Relaxed structures from a DFT study of one NH3 molecule in hydrogenated amorphous carbon (a-C:H) with 36% H (modelled as C96H54)

They can include metastable forms, forms that only their symmetry keeps from distorting, and reference structures, such as a clean host or a free molecule. Many lattices were held, and may come from another functional. Learned potentials proposed many of the starting structures, and made any amorphous part.

A cell of the film with one added NH3 (96 C, 57 H and 1 N atoms), relaxed in r2SCAN+rVV10:
154
Lattice="10.5787 -0.1327 0.0461 -0.1333 10.3757 0.0288 0.0463 0.0286 10.0844" pbc="T T T"
C 0.449 3.847 0.133
C 8.809 4.66 0.122
C 3.725 1.154 0.191
C 4.071 6.928 0.188
H 6.457 7.822 0.336
H 4.977 6.351 0.386
C 10.303 0.989 0.497
C 2.978 3.501 0.523
H 5.66 3.493 0.475
C 1.561 6.772 0.474
C 8.604 9.307 0.536
C 1.535 2.997 0.638
C 2.874 6.019 0.636
C 0.078 6.342 0.642
C 8.074 2.451 0.666
H 5.683 0.584 0.79
C 1.311 1.648 0.755
C 10.176 4.77 0.834
C 2.575 0.846 0.933
H 7.22 1.818 0.927
C 7.714 3.911 0.861
C 4.117 8.282 0.923
C 2.683 8.798 0.931
C 9.711 9.988 0.949
H 8.447 8.364 1.058
H 0.692 8.534 1.064
C 9.328 1.896 1.371
C 1.554 7.951 1.395
H 4.583 4.471 1.593
H 10.257 6.689 1.59
H 3.059 5.753 1.658
H 4.535 2.748 1.849
H 9.892 2.695 1.837
H 10.226 9.596 1.822
C 2.488 10.011 1.769
C 3.917 3.65 1.857
H 7.556 4.258 1.891
H 10.062 4.565 1.909
H 4.599 8.249 1.904
H 8.987 1.277 2.21
H 9.098 8.377 2.683
H 1.267 5.418 2.837
H 1.26 2.928 2.851
C 1.316 7.671 2.895
H 0.255 7.788 3.085
C 2.327 9.899 3.115
C 1.772 6.312 3.194
C 3.624 3.826 3.339
H 6.606 7.957 3.293
H 7.392 6.386 3.383
H 2.343 0.449 3.647
C 8.722 8.082 3.646
H 0.48 1.787 3.748
N 1.276 2.422 3.733
C 2.961 6.273 3.789
C 7.403 7.401 3.813
H 3.769 2.904 3.898
H 4.253 8.049 3.925
C 2.094 8.577 3.871
C 3.489 4.922 4.105
H 9.599 2.836 4.416
H 9.476 5.416 4.402
C 3.318 7.679 4.364
H 1.181 3.089 4.493
H 5.248 6.081 4.587
C 9.309 8.388 4.804
H 7.957 3.212 4.892
H 5.656 8.884 5.104
C 10.429 9.29 5.126
C 9.013 3.333 5.192
C 1.267 8.892 5.215
C 9.319 4.817 5.3
H 1.605 5.385 5.318
C 7.207 7.388 5.343
H 0.629 6.851 5.448
C 3.678 4.975 5.603
C 4.968 5.893 5.628
H 7.141 6.356 5.673
C 10.156 0.005 5.829
C 6.012 8.189 5.877
H 5.76 5.27 6.022
C 3.515 7.775 5.966
C 8.471 7.964 5.97
C 2.152 9.797 6.019
H 4.634 3.028 6.064
C 2.329 5.492 6.115
C 1.055 7.571 6.149
C 0.547 1.121 6.231
C 1.848 0.745 6.328
C 8.795 0.104 6.398
C 4.905 7.233 6.351
C 3.301 9.195 6.427
H 5.672 0.481 6.532
H 0.82 3.238 6.484
C 4.047 3.846 6.472
C 9.245 5.34 6.54
C 9.235 2.761 6.606
H 6.788 3.86 6.642
C 2.404 6.91 6.646
C 7.964 9.309 6.64
H 2.578 1.472 6.684
H 7.381 1.644 6.797
C 0.119 2.46 6.817
H 1.934 4.857 6.906
C 9.225 6.897 6.908
C 8.428 1.464 7.025
C 6.515 9.025 7.107
H 5.822 2.242 7.193
C -0.016 7.751 7.23
H 10.302 8.682 7.335
C 5.521 10.191 7.434
C 8.79 4.108 7.468
C 7.266 4.156 7.578
C 4.052 9.743 7.594
H 3.673 0.3 7.833
C 3.864 3.968 7.814
H 6.986 5.193 7.768
H 8.662 6.886 7.83
C 5.245 7.054 7.889
H 5.525 6.013 8.049
C 2.806 6.649 8.197
C 5.734 2.227 8.276
C 0.333 2.287 8.323
H 7.322 7.398 8.281
C 6.416 7.992 8.266
H 1.384 2.035 8.484
H 10.355 0.066 8.619
C 8.546 1.322 8.6
C 4.407 2.859 8.624
C 3.145 5.07 8.561
C 0.405 7.379 8.597
C 5.976 0.738 8.696
C 4.053 7.34 8.724
C 6.852 3.248 8.766
C 3.849 8.846 8.824
C 9.151 3.815 8.932
C 7.442 0.406 9.05
C 10.05 1.044 9.012
C 10.52 3.346 9.124
C 1.777 7.384 9.128
H 1.791 9.662 9.141
C 8.184 2.615 9.225
H 9.063 7.066 9.484
C 2.443 8.841 9.452
C 10.119 6.897 9.583
C 6.323 8.645 9.683
C 3.766 2.511 9.765
C 7.488 9.642 9.779
C 3.005 4.848 9.886
H 6.2 5.06 9.862
C 5.071 0.352 10.029
H 8.431 5.656 9.978
C 4.858 9.206 9.956
C 6.515 4.032 10.06
